Relaxed structures from a DFT study of Sb on Ga's site in GaN (P63mc)

They can include metastable forms, forms that only their symmetry keeps from distorting, and reference structures, such as a clean host or a free molecule. Many lattices were held, and may come from another functional. Learned potentials proposed many of the starting structures, and made any amorphous part.

A supercell with the defect (77 Ga, 78 N and 1 Sb atoms), relaxed in r2SCAN:
156
Lattice="11.1438 -2.7574 5.1846 -1.592 -8.2721 10.3692 6.3679 -5.5148 -10.3692" pbc="T T T"
N 7.953 -6.436 -8.414
Ga 6.353 -7.366 -7.807
N 6.347 -7.365 -5.853
N 9.551 -7.351 -5.85
N 12.749 -7.357 -5.846
N 4.775 -4.596 -5.821
Ga 7.935 -6.428 -5.278
Ga 11.161 -6.423 -5.274
Ga 6.362 -9.195 -5.2
Ga 4.768 -6.437 -5.192
N 9.551 -9.262 -3.34
N 7.894 -6.399 -3.34
N 11.208 -6.398 -3.335
N 6.373 -9.188 -3.24
N 12.723 -9.185 -3.224
N 15.909 -9.183 -3.221
N 4.769 -6.433 -3.237
N 3.206 -3.677 -3.225
N 6.37 -3.67 -3.233
Ga 4.776 -10.108 -2.593
Ga 7.946 -10.128 -2.595
Ga 11.153 -10.132 -2.586
Ga 14.323 -10.116 -2.596
Ga 6.34 -7.354 -2.593
Ga 12.763 -7.35 -2.586
Ga 15.925 -7.349 -2.588
Ga 4.785 -4.595 -2.591
Ga 7.948 -4.575 -2.59
Sb 9.55 -7.353 -2.482
N 6.371 -12.86 -0.64
N 4.788 -10.102 -0.639
N 7.974 -10.098 -0.644
N 11.131 -10.103 -0.636
N 14.315 -10.108 -0.639
N 3.191 -7.358 -0.641
N 6.383 -7.345 -0.642
N 12.726 -7.343 -0.635
N 4.784 -4.599 -0.637
N 7.962 -4.612 -0.64
N 11.147 -4.612 -0.634
N 3.186 -1.837 -0.635
Ga 11.152 -11.951 0
Ga 4.778 -11.943 -0.003
Ga 7.96 -11.942 -0.002
Ga 14.328 -11.949 -0.004
Ga 3.189 -9.193 0
Ga 6.38 -9.184 0.013
Ga 12.725 -9.185 0.012
Ga 4.776 -6.439 0.003
Ga 14.33 -6.434 0.009
Ga 3.193 -3.678 0.006
Ga 6.373 -3.677 0.001
Ga 9.553 -3.69 0.01
Ga 1.596 -0.912 0.006
Ga 9.553 -9.242 0.13
Ga 7.917 -6.408 0.13
Ga 11.189 -6.409 0.135
N 9.553 -7.353 0.188
N 9.553 -14.695 1.949
N 7.946 -11.958 1.945
N 11.163 -11.963 1.95
N 4.771 -11.944 1.949
N 6.363 -3.66 1.947
N 14.332 -11.948 1.951
N 3.182 -9.193 1.955
N 6.369 -9.189 1.965
N 12.733 -9.188 1.965
N 1.587 -6.441 1.963
N 4.753 -6.442 1.952
N 3.187 -3.678 1.956
N 9.554 -3.68 1.964
N 9.551 -9.31 2.071
N 7.855 -6.375 2.071
N 11.247 -6.376 2.075
Ga 9.549 -7.352 2.404
Ga 6.361 -12.866 2.575
Ga 9.552 -12.85 2.573
Ga 12.745 -12.877 2.591
Ga 4.774 -10.107 2.595
Ga 7.938 -10.137 2.64
Ga 11.164 -10.14 2.638
Ga 14.322 -10.111 2.591
Ga 3.172 -7.355 2.598
Ga 6.329 -7.356 2.641
Ga 12.774 -7.356 2.642
Ga 1.578 -4.596 2.561
Ga 4.785 -4.603 2.575
Ga 7.946 -4.563 2.64
Ga 11.159 -4.563 2.639
Ga 3.185 -1.835 2.563
Ga 6.373 -1.831 2.571
N 14.332 -15.617 4.545
N 6.365 -12.855 4.524
N 12.741 -12.87 4.546
N 9.553 -12.85 4.524
N 4.769 -10.111 4.55
N 9.548 -7.354 4.482
N 1.574 -4.602 4.515
N 4.79 -4.604 4.526
N 1.591 -10.111 4.552
N 7.942 -10.12 4.583
N 11.161 -10.12 4.58
N 3.178 -7.352 4.552
N 6.351 -7.365 4.584
N 12.754 -7.364 4.583
N 7.96 -4.575 4.582
N 11.144 -4.574 4.581
Ga 11.122 -6.445 5.144
Ga 3.18 -3.696 5.089
Ga 12.739 -14.705 5.182
Ga 7.959 -11.955 5.189
Ga 11.149 -11.954 5.193
Ga 4.775 -11.948 5.182
Ga 3.182 -9.19 5.19
Ga 6.359 -9.198 5.209
Ga 9.552 -9.171 5.153
Ga 12.746 -9.2 5.202
Ga 1.583 -6.435 5.176
Ga 4.77 -6.435 5.194
Ga 7.976 -6.442 5.153
Ga 6.363 -3.672 5.19
Ga 9.552 -3.663 5.201
N 12.743 -14.703 7.137
N 7.963 -11.963 7.144
N 11.15 -11.949 7.145
N 3.184 -9.189 7.142
N 9.547 -9.193 7.125
N 1.593 -6.434 7.132
N 4.776 -6.44 7.146
N 7.958 -6.433 7.125
N 11.132 -6.44 7.111
N 6.365 -9.199 7.156
Ga 12.74 -12.867 7.785
Ga 9.568 -12.847 7.785
Ga 1.592 -10.11 7.78
Ga 4.771 -10.106 7.784
Ga 7.964 -10.112 7.774
Ga 11.135 -10.105 7.771
Ga 3.182 -7.353 7.78
Ga 6.376 -7.356 7.772
Ga 9.547 -7.355 7.763
Ga 0.003 -7.346 7.777
N 4.777 -10.111 9.733
N 7.962 -10.123 9.73
N 11.137 -10.113 9.728
N 6.372 -7.354 9.726
N 9.547 -7.356 9.723
N 3.186 -7.348 9.731
Ga 11.143 -11.947 10.378
Ga 3.186 -9.188 10.367
Ga 6.374 -9.193 10.363
Ga 9.548 -9.193 10.367
N 11.154 -11.931 12.328
N 6.378 -9.194 12.314
N 9.554 -9.187 12.321
Ga 7.964 -10.112 12.96

A supercell with the defect (77 Ga, 78 N and 1 Sb atoms, charge +2), relaxed in r2SCAN:
156
Lattice="11.1438 -2.7574 5.1846 -1.592 -8.2721 10.3692 6.3679 -5.5148 -10.3692" pbc="T T T"
N 7.961 -6.435 -8.414
Ga 6.366 -7.354 -7.776
N 6.369 -7.356 -5.824
N 9.555 -7.356 -5.821
N 12.737 -7.355 -5.817
N 4.776 -4.596 -5.812
Ga 6.368 -9.194 -5.184
Ga 9.546 -9.191 -5.177
Ga 4.776 -6.442 -5.195
Ga 7.959 -6.442 -5.194
Ga 11.139 -6.432 -5.176
N 6.366 -9.194 -3.231
N 9.552 -9.195 -3.23
N 12.736 -9.192 -3.23
N 15.92 -9.19 -3.226
N 4.774 -6.444 -3.233
N 7.961 -6.444 -3.232
N 11.145 -6.435 -3.229
N 3.174 -3.672 -3.233
N 6.368 -3.676 -3.208
Ga 4.752 -4.609 -2.676
Ga 7.984 -4.608 -2.675
Ga 4.775 -10.112 -2.593
Ga 7.958 -10.111 -2.594
Ga 11.145 -10.109 -2.591
Ga 14.329 -10.109 -2.591
Ga 6.367 -7.363 -2.601
Ga 9.56 -7.362 -2.598
Ga 12.738 -7.355 -2.592
Ga 15.921 -7.352 -2.588
N 4.736 -4.618 -0.658
N 7.999 -4.618 -0.657
N 6.368 -12.865 -0.639
N 4.774 -10.111 -0.639
N 7.961 -10.106 -0.64
N 11.147 -10.11 -0.641
N 14.326 -10.109 -0.64
N 3.174 -7.358 -0.644
N 6.367 -7.351 -0.64
N 9.56 -7.355 -0.644
N 12.735 -7.354 -0.64
N 11.151 -4.601 -0.643
N 3.184 -1.838 -0.64
Ga 4.776 -11.948 0.006
Ga 7.952 -11.939 0.002
Ga 11.146 -11.938 0.004
Ga 14.336 -11.94 -0.002
Ga 6.366 -9.208 0.003
Ga 9.558 -9.201 0
Ga 12.737 -9.191 -0.001
Ga 4.758 -6.51 0.016
Ga 7.975 -6.509 0.015
Ga 11.152 -6.439 0.002
Ga 14.321 -6.431 -0.012
Ga 3.108 -3.653 0.016
Sb 6.367 -3.676 -0.016
Ga 1.578 -0.908 0.004
N 9.551 -14.708 1.953
N 11.143 -11.951 1.953
N 14.327 -11.952 1.951
N 4.776 -11.949 1.96
N 7.958 -11.949 1.954
N 3.185 -9.192 1.954
N 6.367 -9.19 1.954
N 9.551 -9.193 1.95
N 12.734 -9.193 1.952
N 1.592 -6.433 1.952
N 4.776 -6.434 1.952
N 7.957 -6.434 1.952
N 11.139 -6.432 1.953
N 3.183 -3.675 1.952
N 6.367 -3.677 1.984
N 9.551 -3.675 1.954
Ga 6.367 -12.867 2.596
Ga 9.549 -12.853 2.597
Ga 12.737 -12.855 2.599
Ga 4.775 -10.111 2.595
Ga 7.961 -10.11 2.591
Ga 11.142 -10.111 2.593
Ga 14.318 -10.117 2.585
Ga 3.171 -7.362 2.597
Ga 6.367 -7.361 2.603
Ga 9.56 -7.364 2.598
Ga 12.725 -7.359 2.585
Ga 1.577 -4.6 2.599
Ga 4.72 -4.627 2.631
Ga 8.014 -4.627 2.632
Ga 11.156 -4.599 2.599
Ga 3.176 -1.834 2.604
Ga 6.368 -1.775 2.633
N 9.555 -12.871 4.545
N 12.734 -12.872 4.546
N 1.593 -10.109 4.544
N 7.963 -10.109 4.544
N 11.142 -10.112 4.544
N 9.548 -7.353 4.545
N 12.727 -7.359 4.54
N 3.184 -7.349 4.545
N 6.368 -7.349 4.547
N 1.593 -4.595 4.546
N 11.142 -4.596 4.547
N 14.328 -15.625 4.55
N 6.371 -12.869 4.556
N 4.778 -10.108 4.555
N 4.778 -4.595 4.55
N 7.96 -4.594 4.552
Ga 12.741 -14.706 5.197
Ga 14.323 -11.962 5.186
Ga 4.777 -11.949 5.168
Ga 7.969 -11.946 5.173
Ga 11.145 -11.949 5.186
Ga 3.179 -9.186 5.174
Ga 6.377 -9.187 5.174
Ga 9.553 -9.193 5.186
Ga 12.725 -9.197 5.188
Ga 1.59 -6.432 5.185
Ga 4.775 -6.44 5.191
Ga 7.96 -6.439 5.193
Ga 11.13 -6.434 5.187
Ga 6.368 -3.678 5.199
Ga 9.556 -3.671 5.197
N 12.736 -14.708 7.143
N 7.969 -11.945 7.136
N 11.146 -11.948 7.137
N 3.176 -9.184 7.137
N 6.376 -9.185 7.136
N 9.553 -9.19 7.138
N 1.588 -6.433 7.137
N 4.776 -6.433 7.139
N 7.961 -6.432 7.139
N 11.143 -6.434 7.136
Ga 4.776 -10.082 7.694
Ga 9.563 -12.871 7.77
Ga 12.735 -12.868 7.774
Ga 1.585 -10.105 7.769
Ga 7.968 -10.105 7.769
Ga 11.143 -10.111 7.775
Ga 9.552 -7.351 7.776
Ga 0 -7.349 7.777
Ga 3.18 -7.339 7.77
Ga 6.37 -7.341 7.772
N 4.776 -10.065 9.712
N 7.959 -10.111 9.729
N 11.144 -10.111 9.728
N 9.551 -7.352 9.729
N 3.185 -7.342 9.726
N 6.366 -7.344 9.726
Ga 8.033 -11.926 10.387
Ga 11.155 -11.945 10.368
Ga 9.567 -9.183 10.37
Ga 3.127 -9.138 10.385
Ga 6.425 -9.14 10.387
N 11.142 -11.947 12.321
N 6.369 -9.194 12.323
N 9.549 -9.193 12.321
Ga 7.969 -10.105 12.977
